Relaxed surfaces of Sc2Ni3Be (R-3m)

Miller indices refer to the conventional cell with roughly a = 4.9 Å, c = 11.1 Å. A slab's termination, or an adsorbate's site, needn't be the most stable one. Unless it was free, the lattice is the bulk crystal's, which may come from another functional.

A (0001) slab (8 Be, 24 Ni and 16 Sc atoms), relaxed in r2SCAN:
48
Lattice="4.947 0 0 0 8.5685 0 0 0 29.7361" pbc="T T F"
Be 0 0.01 7.808
Sc 2.474 1.405 7.913
Sc 0 5.741 7.988
Ni 0 1.503 9.281
Ni 1.283 7.812 9.294
Ni 3.664 7.812 9.294
Ni 1.23 3.583 9.354
Ni 3.718 3.583 9.354
Ni 2.474 5.709 9.37
Sc 2.474 1.432 10.712
Sc 0 5.713 10.767
Be 0 2.86 11.181
Be 2.474 7.142 11.208
Sc 0 0.005 11.515
Sc 2.474 4.285 11.57
Ni 2.474 0.009 13.019
Ni 1.237 2.141 13.01
Ni 3.71 2.141 13.01
Ni 0 4.281 13.021
Ni 1.238 6.434 13.031
Ni 3.709 6.434 13.031
Sc 2.474 4.291 14.414
Sc 0 8.564 14.377
Be 2.474 1.433 14.871
Be 0 5.708 14.865
Sc 0 2.85 15.322
Sc 2.474 7.145 15.359
Ni 1.235 0.707 16.706
Ni 3.712 0.707 16.706
Ni 2.474 2.86 16.715
Ni 1.237 4.999 16.726
Ni 3.71 4.999 16.726
Ni 0 7.132 16.717
Sc 0 2.855 18.166
Sc 2.474 7.135 18.221
Be 0 8.567 18.528
Be 2.474 4.28 18.556
Sc 2.474 1.428 18.969
Sc 0 5.708 19.024
Ni 0 1.432 20.366
Ni 1.244 3.557 20.382
Ni 3.703 3.557 20.382
Ni 1.191 7.897 20.442
Ni 3.756 7.897 20.442
Ni 2.474 5.638 20.455
Sc 2.474 1.399 21.748
Sc 0 5.736 21.823
Be 2.474 7.131 21.928

A (0001) slab (4 Be, 12 Ni and 8 Sc atoms), relaxed in r2SCAN with the first 9 atoms held:
24
Lattice="4.947 0 0 -2.4735 4.2842 0 0 0 29.2988" pbc="T T F"
Ni 2.474 0 13.014
Ni -1.237 2.142 13.014
Ni 1.237 2.142 13.014
Sc 0 0 14.431
Be 2.474 1.428 14.868
Sc 0 2.856 15.305
Ni 1.237 0.714 16.723
Ni 3.71 0.714 16.723
Ni 2.474 2.856 16.723
Be 0 0 7.828
Sc 2.474 1.428 7.851
Ni 0 1.481 9.309
Ni -1.191 3.544 9.309
Ni 1.191 3.544 9.309
Sc 2.474 1.428 10.698
Be 0 2.856 11.21
Sc 0 0 11.555
Sc 0 2.856 18.16
Be 0 0 18.577
Sc 2.474 1.428 18.988
Ni 0 1.423 20.397
Ni -1.241 3.573 20.397
Ni 1.241 3.573 20.397
Sc 2.474 1.428 21.726

A (01-12) slab (10 Be, 30 Ni and 20 Sc atoms), relaxed in r2SCAN:
60
Lattice="4.6813 0 0 0 9.894 0 0 0 31.8722" pbc="T T F"
Ni 2.133 -0.001 7.736
Be 4.584 -0.001 7.733
Sc 1.344 2.431 8.196
Sc 1.348 7.461 8.196
Ni 3.648 1.287 9.188
Ni 3.649 8.606 9.188
Ni 3.636 3.743 9.256
Ni 3.636 6.151 9.256
Sc 1.383 0 10.004
Sc 1.402 4.946 9.98
Ni 0.302 2.476 10.805
Ni 0.303 7.418 10.804
Be 2.574 2.49 10.863
Be 2.574 7.403 10.863
Sc 3.836 0 11.707
Sc 3.838 4.947 11.716
Ni 1.588 1.235 12.55
Ni 1.586 3.719 12.546
Ni 1.586 6.176 12.547
Ni 1.588 8.658 12.55
Sc 4.027 2.471 13.358
Sc 4.026 7.423 13.357
Ni 2.893 0 14.237
Ni 2.881 4.947 14.248
Be 0.543 9.893 14.238
Be 0.534 4.948 14.253
Sc 1.778 2.474 15.096
Sc 1.777 7.42 15.096
Ni 4.196 1.234 15.934
Ni 4.194 3.71 15.936
Ni 4.192 6.187 15.938
Ni 4.194 8.657 15.936
Sc 1.93 0.001 16.776
Sc 1.929 4.946 16.777
Ni 0.826 2.473 17.624
Be 3.173 2.472 17.619
Ni 0.814 7.421 17.636
Be 3.164 7.422 17.634
Sc 4.361 4.949 18.514
Sc 4.363 9.892 18.516
Ni 2.121 1.245 19.325
Ni 2.12 3.702 19.326
Ni 2.119 6.186 19.323
Ni 2.119 8.656 19.322
Sc 4.55 2.474 20.156
Sc 4.553 7.421 20.165
Be 1.133 0.017 21.009
Be 1.133 4.93 21.009
Ni 3.404 0.003 21.068
Ni 3.405 4.945 21.067
Sc 2.305 2.474 21.892
Sc 2.324 7.421 21.868
Ni 0.071 1.27 22.616
Ni 0.071 3.678 22.617
Ni 0.059 6.133 22.684
Ni 0.058 8.708 22.684
Sc 2.363 4.989 23.676
Sc 2.359 9.853 23.676
Ni 1.574 7.421 24.136
Be 3.804 7.421 24.14

A (20-25) slab (14 Be, 42 Ni and 28 Sc atoms), relaxed in r2SCAN:
84
Lattice="4.947 0 0 0 20.5925 0 0 0 25.7032" pbc="T T F"
Be 0 0.47 7.735
Sc 0 4.441 7.809
Sc 2.474 14.828 7.775
Ni 1.279 2.043 8.463
Ni 3.668 2.043 8.463
Ni 0 7.057 8.472
Ni 1.23 12.325 8.465
Ni 3.717 12.325 8.465
Ni 2.474 17.373 8.454
Sc 0 9.613 8.666
Sc 0 17.909 8.673
Sc 2.474 19.948 8.659
Sc 2.474 7.489 8.763
Be 0 14.064 9.12
Be 2.474 3.79 9.171
Ni 2.474 10.594 9.667
Ni 0 0.307 9.779
Ni 1.246 15.783 9.825
Ni 3.701 15.783 9.825
Ni 1.215 5.463 9.887
Ni 3.732 5.463 9.887
Sc 0 3.021 10.447
Sc 2.474 13.333 10.373
Be 0 7.367 10.598
Be 2.474 17.711 10.572
Sc 0 11.65 10.673
Sc 2.474 1.352 10.778
Ni 1.258 9.129 11.161
Ni 3.689 9.129 11.161
Ni 1.217 19.446 11.245
Ni 3.73 19.446 11.245
Ni 2.474 4.039 11.444
Ni 0 14.339 11.381
Sc 2.474 6.726 11.819
Sc 0 17.057 11.763
Be 2.474 10.948 12.006
Be 0 0.674 12.068
Sc 2.474 15.395 12.34
Sc 0 5.092 12.435
Ni 1.237 12.812 12.803
Ni 3.71 12.812 12.803
Ni 1.237 2.529 12.9
Ni 3.71 2.529 12.9
Ni 0 7.671 12.852
Ni 2.474 17.967 12.852
Sc 0 10.25 13.268
Sc 2.474 20.539 13.363
Be 0 14.668 13.635
Be 2.474 4.394 13.697
Sc 2.474 8.615 13.884
Sc 0 18.878 13.94
Ni 0 1.002 14.322
Ni 2.474 11.303 14.259
Ni 1.258 6.213 14.542
Ni 3.689 6.213 14.542
Ni 1.217 16.488 14.458
Ni 3.73 16.488 14.458
Sc 2.474 13.99 14.926
Sc 0 3.692 15.03
Be 0 7.974 15.105
Be 2.474 18.224 15.131
Sc 2.474 2.009 15.33
Sc 0 12.321 15.257
Ni 1.215 9.878 15.817
Ni 3.732 9.878 15.817
Ni 0 15.035 15.924
Ni 1.246 20.151 15.878
Ni 3.701 20.151 15.878
Ni 2.474 4.748 16.036
Be 2.474 11.552 16.532
Be 0 1.277 16.584
Sc 2.474 7.853 16.941
Sc 0 5.729 17.037
Sc 2.474 15.986 17.045
Sc 0 18.025 17.03
Ni 1.23 3.017 17.238
Ni 3.717 3.017 17.238
Ni 0 8.285 17.232
Ni 1.279 13.299 17.241
Ni 3.668 13.299 17.241
Ni 2.474 18.561 17.249
Sc 2.474 0.514 17.928
Sc 0 10.9 17.894
Be 0 14.872 17.968

A (01-15) slab (12 Be, 36 Ni and 24 Sc atoms), relaxed in r2SCAN:
72
Lattice="8.4179 0 0 -2.9073 9.4573 0 0 0 26.7493" pbc="T T F"
Ni 1.748 3.135 7.782
Sc 5.969 1.866 8.158
Sc 4.474 6.503 8.173
Sc 2.887 0.881 8.486
Sc 1.394 5.625 8.458
Be 3.714 3.726 8.559
Be 2.41 8.501 8.613
Ni 0.272 1.402 8.659
Ni -0.463 3.723 8.658
Ni -1.244 6.124 8.705
Ni -1.919 8.424 8.7
Ni 5.766 4.333 9.406
Ni 4.349 9.122 9.423
Sc 1.587 3.082 10.207
Sc 0.115 7.798 10.159
Ni 5.009 0.304 10.325
Ni 2.868 7.293 10.324
Ni 4.321 2.581 10.36
Ni 3.579 5.02 10.355
Be 0.88 0.276 10.496
Be -0.583 4.991 10.495
Sc 7.156 2.188 10.729
Sc 5.695 6.939 10.725
Ni 2.881 0.884 11.371
Ni 1.425 5.616 11.354
Sc 5.54 4.292 12.099
Sc 4.084 9.018 12.104
Ni 0.707 1.504 12.431
Be 4.905 1.501 12.369
Ni -0.027 3.877 12.422
Ni -0.75 6.241 12.413
Be 3.446 6.24 12.365
Ni -1.473 8.608 12.422
Sc 2.772 3.431 12.701
Sc 1.309 8.175 12.651
Ni 6.931 2.129 13.376
Ni 5.478 6.861 13.374
Sc 1.219 5.559 14.049
Sc 2.682 0.816 14.098
Ni 5.464 0.382 14.327
Ni 4.741 2.749 14.336
Ni 4.018 5.113 14.327
Ni 3.284 7.486 14.319
Be 0.545 2.75 14.384
Be -0.914 7.489 14.38
Sc 5.418 9.43 14.645
Sc 6.869 4.699 14.651
Ni 2.566 3.374 15.396
Ni 1.11 8.106 15.379
Sc 6.714 2.051 16.024
Sc 5.253 6.802 16.02
Be 4.574 4 16.254
Be 3.111 8.714 16.253
Ni 1.123 1.697 16.426
Ni 0.412 3.97 16.394
Ni -0.33 6.41 16.39
Ni -1.019 8.686 16.424
Sc 2.404 5.908 16.542
Sc 3.876 1.192 16.59
Ni 6.643 4.657 17.344
Ni 5.153 9.326 17.326
Ni 5.91 0.566 18.049
Ni 5.234 2.866 18.044
Be 1.58 0.489 18.136
Ni 4.454 5.267 18.092
Ni 3.719 7.588 18.09
Be 0.277 5.264 18.19
Sc 2.597 3.365 18.291
Sc 1.104 8.11 18.263
Sc -0.483 2.487 18.576
Sc -1.978 7.124 18.591
Ni 2.243 5.856 18.967

A (10-11) slab (8 Be, 24 Ni and 16 Sc atoms), relaxed in r2SCAN with the first 22 atoms held:
48
Lattice="4.6813 0 0 -0.5465 8.4001 0 0 0 30.8925" pbc="T T F"
Ni 3.101 1.93 11.957
Ni 0.487 6.13 11.957
Sc 0.85 0.529 12.467
Sc 2.917 4.729 12.467
Ni 3.101 0.473 13.956
Ni 1.794 2.573 13.956
Be 4.135 2.573 13.956
Ni 0.487 4.673 13.956
Be 1.521 6.773 13.956
Ni 3.862 6.773 13.956
Sc 0.671 0.418 15.446
Sc 2.739 4.618 15.446
Ni 0.487 3.217 15.955
Ni 2.555 7.417 15.955
Sc 2.917 1.815 16.465
Sc 0.303 6.015 16.465
Ni 0.487 1.76 17.955
Be 1.521 3.86 17.955
Ni 3.862 3.86 17.955
Ni 2.555 5.96 17.955
Ni 1.248 8.06 17.955
Be 3.588 8.06 17.955
Sc 3.403 1.984 7.532
Ni 1.162 0.888 8.112
Ni 3.295 4.691 8.101
Sc 0.984 3.792 8.311
Sc 2.622 7.301 8.297
Ni 4.385 1.242 9.931
Ni 0.472 7.613 9.913
Be 2.123 1.313 9.989
Ni 3.123 3.372 9.995
Ni 1.856 5.497 10.017
Be 4.206 5.556 10.004
Sc 0.663 3.304 11.367
Sc 2.741 7.561 11.364
Sc 2.747 1.655 19.436
Sc 0.139 5.979 19.447
Ni 0.513 0.314 19.948
Ni 2.56 4.512 19.936
Sc 0.297 3.127 20.403
Sc 2.389 7.307 20.759
Ni 3.922 1.111 21.842
Ni 1.131 5.082 21.848
Ni -0.027 7.195 21.809
Be 1.513 1.029 21.867
Be 3.556 5.064 21.876
Ni 2.555 3.044 21.953
Sc 0.269 3.103 23.294

A (11-23) slab (10 Be, 30 Ni and 20 Sc atoms), relaxed in r2SCAN:
60
Lattice="8.4179 0 0 2.2994 9.0758 0 0 0 25.1894" pbc="T T F"
Ni 3.209 5.078 7.816
Sc 7.342 3.764 8.147
Sc 8.449 8.16 8.145
Sc 1.894 2.786 8.476
Ni 8.33 1.159 8.645
Ni 4.714 3.474 8.641
Be 5.252 5.696 8.623
Ni 9.455 5.653 8.567
Sc 3.056 7.481 8.552
Be 4.256 1.14 8.702
Ni 5.848 8.085 8.698
Ni 6.172 1.679 9.542
Ni 7.235 6.191 9.519
Sc 1.928 0.387 10.309
Sc 3.025 4.902 10.267
Ni 8.662 4.458 10.49
Be 9.278 6.778 10.523
Ni 9.832 8.963 10.478
Ni 3.903 2.219 10.56
Be 8.178 2.272 10.557
Ni 5.032 6.756 10.561
Sc 5.912 4.049 10.792
Sc 7.081 8.587 10.804
Ni 1.739 2.759 11.541
Ni 2.872 7.286 11.542
Sc 6.01 1.521 12.366
Sc 7.146 6.045 12.367
Ni 3.178 1.046 12.595
Be 3.762 3.317 12.596
Ni 7.968 3.32 12.597
Ni 4.328 5.584 12.595
Ni 9.106 7.847 12.593
Be 4.894 7.85 12.593
Sc 0.347 0.57 12.823
Sc 1.509 5.122 12.823
Ni 5.783 3.881 13.647
Ni 6.917 8.408 13.648
Sc 1.574 2.58 14.385
Sc 2.743 7.119 14.397
Ni 3.624 4.411 14.628
Ni 4.753 8.948 14.63
Be 8.896 8.895 14.632
Ni 7.242 2.204 14.711
Be 7.795 4.389 14.667
Ni 8.412 6.709 14.7
Sc 4.428 1.704 14.881
Sc 5.631 6.265 14.922
Ni 0.184 0.413 15.647
Ni 1.421 4.976 15.67
Ni 6.445 0.932 16.545
Be 2.1 0.951 16.488
Ni 2.808 3.082 16.491
Ni 3.942 7.693 16.549
Sc 5.6 3.686 16.637
Be 3.404 5.471 16.566
Ni 7.619 5.514 16.622
Sc 6.762 8.381 16.713
Sc 8.625 3.007 17.044
Sc 9.732 7.403 17.042
Ni 5.446 6.089 17.374

A (10-17) slab (14 Be, 42 Ni and 28 Sc atoms), relaxed in r2SCAN:
84
Lattice="4.947 0 0 0 21.3249 0 0 0 25.3322" pbc="T T F"
Ni 2.474 1.85 7.726
Sc 0 7.928 7.747
Sc 2.474 18.639 7.777
Be 2.474 15.976 8.432
Sc 0 2.291 8.543
Be 0 5.302 8.457
Ni 1.208 10.543 8.492
Ni 3.739 10.543 8.492
Ni 1.262 21.196 8.477
Ni 3.685 21.196 8.477
Sc 2.474 12.967 8.712
Sc 2.474 4.189 8.858
Sc 0 15.016 8.913
Ni 2.474 8.586 9.014
Ni 0 19.263 9.057
Ni 1.275 6.595 9.622
Ni 3.672 6.595 9.622
Ni 1.206 17.275 9.649
Ni 3.741 17.275 9.649
Be 0 11.98 9.727
Be 2.474 1.321 9.775
Sc 0 9.11 10.315
Ni 0 4.472 10.357
Ni 2.474 15.176 10.361
Sc 2.474 19.784 10.364
Sc 0 0.127 10.715
Sc 2.474 10.765 10.69
Ni 1.233 13.252 11.123
Ni 3.714 13.252 11.123
Ni 1.228 2.57 11.181
Ni 3.719 2.57 11.181
Be 2.474 7.87 11.194
Be 0 18.543 11.217
Sc 2.474 4.969 11.673
Sc 0 15.662 11.728
Ni 2.474 0.608 11.997
Sc 0 6.624 11.959
Ni 0 11.264 11.967
Sc 2.474 17.284 12.009
Ni 1.236 9.201 12.646
Ni 3.711 9.201 12.646
Be 0 3.871 12.666
Be 2.474 14.533 12.666
Ni 1.236 19.865 12.687
Ni 3.711 19.865 12.687
Ni 2.474 7.133 13.335
Sc 2.474 11.782 13.324
Sc 0 1.117 13.373
Ni 0 17.803 13.365
Sc 0 13.404 13.604
Sc 2.474 2.772 13.659
Be 0 10.523 14.115
Be 2.474 21.197 14.138
Ni 1.228 5.171 14.151
Ni 3.719 5.171 14.151
Ni 1.233 15.814 14.209
Ni 3.714 15.814 14.209
Sc 0 7.615 14.617
Sc 2.474 18.301 14.642
Ni 0 3.269 14.975
Sc 2.474 9.282 14.969
Ni 2.474 13.89 14.971
Sc 0 19.956 15.018
Be 2.474 6.42 15.557
Be 0 17.086 15.605
Ni 1.275 1.146 15.711
Ni 3.672 1.146 15.711
Ni 1.206 11.791 15.683
Ni 3.741 11.791 15.683
Ni 0 9.803 16.275
Ni 2.474 20.48 16.318
Sc 0 14.05 16.419
Sc 2.474 3.553 16.475
Sc 2.474 16.1 16.621
Sc 0 5.45 16.789
Ni 1.208 18.523 16.84
Ni 3.739 18.523 16.84
Be 0 2.439 16.875
Ni 1.262 7.871 16.855
Ni 3.685 7.871 16.855
Be 2.474 13.09 16.9
Ni 2.474 5.891 17.606
Sc 2.474 10.427 17.556
Sc 0 21.138 17.585

A (10-14) slab (5 Be, 15 Ni and 10 Sc atoms), relaxed in r2SCAN with the first 12 atoms held:
30
Lattice="4.947 0 0 0 6.8108 0 0 0 25.421" pbc="T T F"
Be 2.474 2.842 10.972
Ni 0 6.247 10.972
Sc 0 1.882 12.116
Ni 1.237 4.451 12.138
Ni 3.71 4.451 12.138
Sc 2.474 0.208 12.16
Ni 2.474 2.654 13.305
Be 0 6.06 13.305
Sc 2.474 5.1 14.449
Ni 1.237 0.858 14.471
Ni 3.71 0.858 14.471
Sc 0 3.426 14.493
Sc 0 2.421 7.399
Sc 2.474 0.376 7.46
Ni 1.221 4.843 7.738
Ni 3.726 4.843 7.738
Ni 2.474 2.918 8.481
Be 0 6.477 8.678
Ni 1.24 1.224 9.722
Ni 3.707 1.224 9.722
Sc 2.474 5.467 9.842
Sc 0 3.781 9.855
Be 2.474 2.378 15.568
Ni 0 5.963 15.645
Ni 1.283 4.062 16.67
Ni 3.664 4.062 16.67
Sc 2.474 6.604 16.929
Sc 0 1.71 17.076
Ni 2.474 2.239 17.692
Be 0 5.452 17.654

A (02-21) slab (10 Be, 30 Ni and 20 Sc atoms), relaxed in r2SCAN:
60
Lattice="7.9489 0 0 3.0788 9.4028 0 0 0 25.4175" pbc="T T F"
Be 3.241 9.347 7.72
Sc 5.444 3.417 8.182
Sc 6.882 8.151 8.158
Ni 6.154 0.594 8.52
Sc 8.297 2.586 8.489
Ni 7.491 5.35 8.578
Sc 9.706 7.167 8.558
Ni 2.027 0.598 8.685
Ni 2.92 3.009 8.746
Ni 3.624 5.251 8.747
Ni 4.337 7.714 8.692
Be 4.047 1.264 9.571
Be 5.559 5.989 9.601
Sc 7.814 0.059 10.318
Sc 9.355 4.744 10.316
Ni 8.26 8.981 10.541
Ni 1.99 1.94 10.648
Ni 5.967 1.977 10.554
Ni 6.725 4.269 10.587
Ni 7.506 6.683 10.579
Ni 3.523 6.665 10.653
Sc 4.096 3.868 10.901
Sc 5.633 8.563 10.904
Be 7.964 2.601 11.632
Be 9.489 7.305 11.618
Sc 3.884 1.335 12.452
Sc 5.42 6.031 12.466
Ni 1.218 0.903 12.709
Ni 5.966 3.231 12.715
Ni 1.985 3.254 12.699
Ni 2.757 5.604 12.709
Ni 3.528 7.955 12.718
Ni 7.497 7.978 12.703
Sc 6.5 0.471 12.966
Sc 8.043 5.177 12.951
Be 3.974 3.904 13.799
Be 5.499 8.608 13.786
Sc 7.83 2.645 14.514
Sc 9.367 7.34 14.517
Ni 1.991 4.543 14.765
Ni 5.957 4.525 14.839
Ni 6.738 6.939 14.83
Ni 3.524 9.268 14.77
Ni 5.203 2.227 14.876
Ni 7.496 9.231 14.864
Sc 2.57 1.747 15.1
Sc 4.108 6.465 15.101
Be 6.337 0.541 15.847
Be 7.904 5.22 15.816
Ni 0.408 1.208 16.732
Ni 1.177 3.495 16.726
Ni 9.839 5.957 16.671
Ni 10.542 8.199 16.671
Ni 5.972 5.858 16.839
Ni 4.23 1.211 16.897
Sc 3.757 4.041 16.86
Sc 5.166 8.622 16.929
Sc 8.019 7.791 17.236
Sc 6.581 3.057 17.259
Be 2.273 1.861 17.697
